Relaxed structures: V4WC4N

In V4WC4N, every N atom was replaced by O or P. Each began in the structure of V4WC4N, and the atoms and the lattice relaxed within its symmetry.

V4WC4N (R-3m), relaxed in optB86b-vdW (VASP):
{"group": "R-3m", "cell": {"a": 2.96, "c": 36.404}, "sites": [["C", "6c", 0, 0, 0.1017], ["C", "6c", 0, 0, 0.2972], ["N", "3b", 0, 0, 0.5], ["V", "6c", 0, 0, 0.2004], ["V", "6c", 0, 0, 0.4033], ["W", "3a", 0, 0, 0]]}

V4WC4N (R-3m), relaxed in r2SCAN+rVV10 (our DFT code):
{"group": "R-3m", "cell": {"a": 2.952, "c": 36.309}, "sites": [["C", "6c", 0, 0, 0.1016], ["C", "6c", 0, 0, 0.2974], ["N", "3b", 0, 0, 0.5], ["V", "6c", 0, 0, 0.2006], ["V", "6c", 0, 0, 0.4034], ["W", "3a", 0, 0, 0]]}

V4WC4N (R-3m), relaxed in mBEEF (VASP):
{"group": "R-3m", "cell": {"a": 2.95, "c": 36.284}, "sites": [["C", "6c", 0, 0, 0.1015], ["C", "6c", 0, 0, 0.2975], ["N", "3b", 0, 0, 0.5], ["V", "6c", 0, 0, 0.2007], ["V", "6c", 0, 0, 0.4032], ["W", "3a", 0, 0, 0]]}

V4WC4N (R-3m), relaxed in HSEsol (our DFT code):
{"group": "R-3m", "cell": {"a": 2.913, "c": 36.008}, "sites": [["C", "6c", 0, 0, 0.1017], ["C", "6c", 0, 0, 0.2969], ["N", "3b", 0, 0, 0.5], ["V", "6c", 0, 0, 0.2007], ["V", "6c", 0, 0, 0.4039], ["W", "3a", 0, 0, 0]]}

V4WC4N (R-3m), relaxed in HSE06 (our DFT code):
{"group": "R-3m", "cell": {"a": 2.929, "c": 36.221}, "sites": [["C", "6c", 0, 0, 0.1016], ["C", "6c", 0, 0, 0.297], ["N", "3b", 0, 0, 0.5], ["V", "6c", 0, 0, 0.2009], ["V", "6c", 0, 0, 0.4038], ["W", "3a", 0, 0, 0]]}

V4WC4N (R-3m), relaxed in LDA (SIESTA):
{"group": "R-3m", "cell": {"a": 2.928, "c": 35.965}, "sites": [["C", "6c", 0, 0, 0.1017], ["C", "6c", 0, 0, 0.2971], ["N", "3b", 0, 0, 0.5], ["V", "6c", 0, 0, 0.2001], ["V", "6c", 0, 0, 0.4033], ["W", "3a", 0, 0, 0]]}

V4WC4O (R-3m), relaxed in PBEsol (our DFT code):
{"group": "R-3m", "cell": {"a": 2.937, "c": 36.816}, "sites": [["C", "6c", 0, 0, 0.1008], ["C", "6c", 0, 0, 0.2976], ["O", "3b", 0, 0, 0.5], ["V", "6c", 0, 0, 0.2045], ["V", "6c", 0, 0, 0.4026], ["W", "3a", 0, 0, 0]]}

V4WC4O (R-3m), relaxed in r2SCAN+rVV10 (our DFT code):
{"group": "R-3m", "cell": {"a": 2.952, "c": 36.907}, "sites": [["C", "6c", 0, 0, 0.101], ["C", "6c", 0, 0, 0.2977], ["O", "3b", 0, 0, 0.5], ["V", "6c", 0, 0, 0.2045], ["V", "6c", 0, 0, 0.4026], ["W", "3a", 0, 0, 0]]}

V4WC4O (R-3m), relaxed in HSEsol (our DFT code):
{"group": "R-3m", "cell": {"a": 2.912, "c": 36.632}, "sites": [["C", "6c", 0, 0, 0.1009], ["C", "6c", 0, 0, 0.2973], ["O", "3b", 0, 0, 0.5], ["V", "6c", 0, 0, 0.2046], ["V", "6c", 0, 0, 0.4031], ["W", "3a", 0, 0, 0]]}

V4WC4O (R-3m), relaxed in HSE06 (our DFT code):
{"group": "R-3m", "cell": {"a": 2.93, "c": 36.876}, "sites": [["C", "6c", 0, 0, 0.1008], ["C", "6c", 0, 0, 0.2974], ["O", "3b", 0, 0, 0.5], ["V", "6c", 0, 0, 0.2049], ["V", "6c", 0, 0, 0.403], ["W", "3a", 0, 0, 0]]}

V4WC4P (R-3m), relaxed in PBEsol (our DFT code):
{"group": "R-3m", "cell": {"a": 2.975, "c": 39.024}, "sites": [["C", "6c", 0, 0, 0.094], ["C", "6c", 0, 0, 0.3004], ["P", "3b", 0, 0, 0.5], ["V", "6c", 0, 0, 0.2134], ["V", "6c", 0, 0, 0.397], ["W", "3a", 0, 0, 0]]}

V4WC4P (R-3m), relaxed in optB86b-vdW (VASP):
{"group": "R-3m", "cell": {"a": 3.0, "c": 39.233}, "sites": [["C", "6c", 0, 0, 0.0941], ["C", "6c", 0, 0, 0.3004], ["P", "3b", 0, 0, 0.5], ["V", "6c", 0, 0, 0.2133], ["V", "6c", 0, 0, 0.397], ["W", "3a", 0, 0, 0]]}

V4WC4P (R-3m), relaxed in r2SCAN+rVV10 (our DFT code):
{"group": "R-3m", "cell": {"a": 2.995, "c": 39.059}, "sites": [["C", "6c", 0, 0, 0.0942], ["C", "6c", 0, 0, 0.3005], ["P", "3b", 0, 0, 0.5], ["V", "6c", 0, 0, 0.2133], ["V", "6c", 0, 0, 0.3969], ["W", "3a", 0, 0, 0]]}

V4WC4P (R-3m), relaxed in mBEEF (VASP):
{"group": "R-3m", "cell": {"a": 2.982, "c": 39.139}, "sites": [["C", "6c", 0, 0, 0.0941], ["C", "6c", 0, 0, 0.3006], ["P", "3b", 0, 0, 0.5], ["V", "6c", 0, 0, 0.2129], ["V", "6c", 0, 0, 0.3968], ["W", "3a", 0, 0, 0]]}

V4WC4P (R-3m), relaxed in HSEsol (our DFT code):
{"group": "R-3m", "cell": {"a": 2.95, "c": 38.832}, "sites": [["C", "6c", 0, 0, 0.0941], ["C", "6c", 0, 0, 0.3001], ["P", "3b", 0, 0, 0.5], ["V", "6c", 0, 0, 0.2135], ["V", "6c", 0, 0, 0.397], ["W", "3a", 0, 0, 0]]}

V4WC4P (R-3m), relaxed in HSE06 (our DFT code):
{"group": "R-3m", "cell": {"a": 2.97, "c": 39.008}, "sites": [["C", "6c", 0, 0, 0.0941], ["C", "6c", 0, 0, 0.3002], ["P", "3b", 0, 0, 0.5], ["V", "6c", 0, 0, 0.2136], ["V", "6c", 0, 0, 0.3969], ["W", "3a", 0, 0, 0]]}

V4WC4P (R-3m), relaxed in LDA (SIESTA):
{"group": "R-3m", "cell": {"a": 2.965, "c": 38.864}, "sites": [["C", "6c", 0, 0, 0.094], ["C", "6c", 0, 0, 0.3004], ["P", "3b", 0, 0, 0.5], ["V", "6c", 0, 0, 0.2134], ["V", "6c", 0, 0, 0.397], ["W", "3a", 0, 0, 0]]}
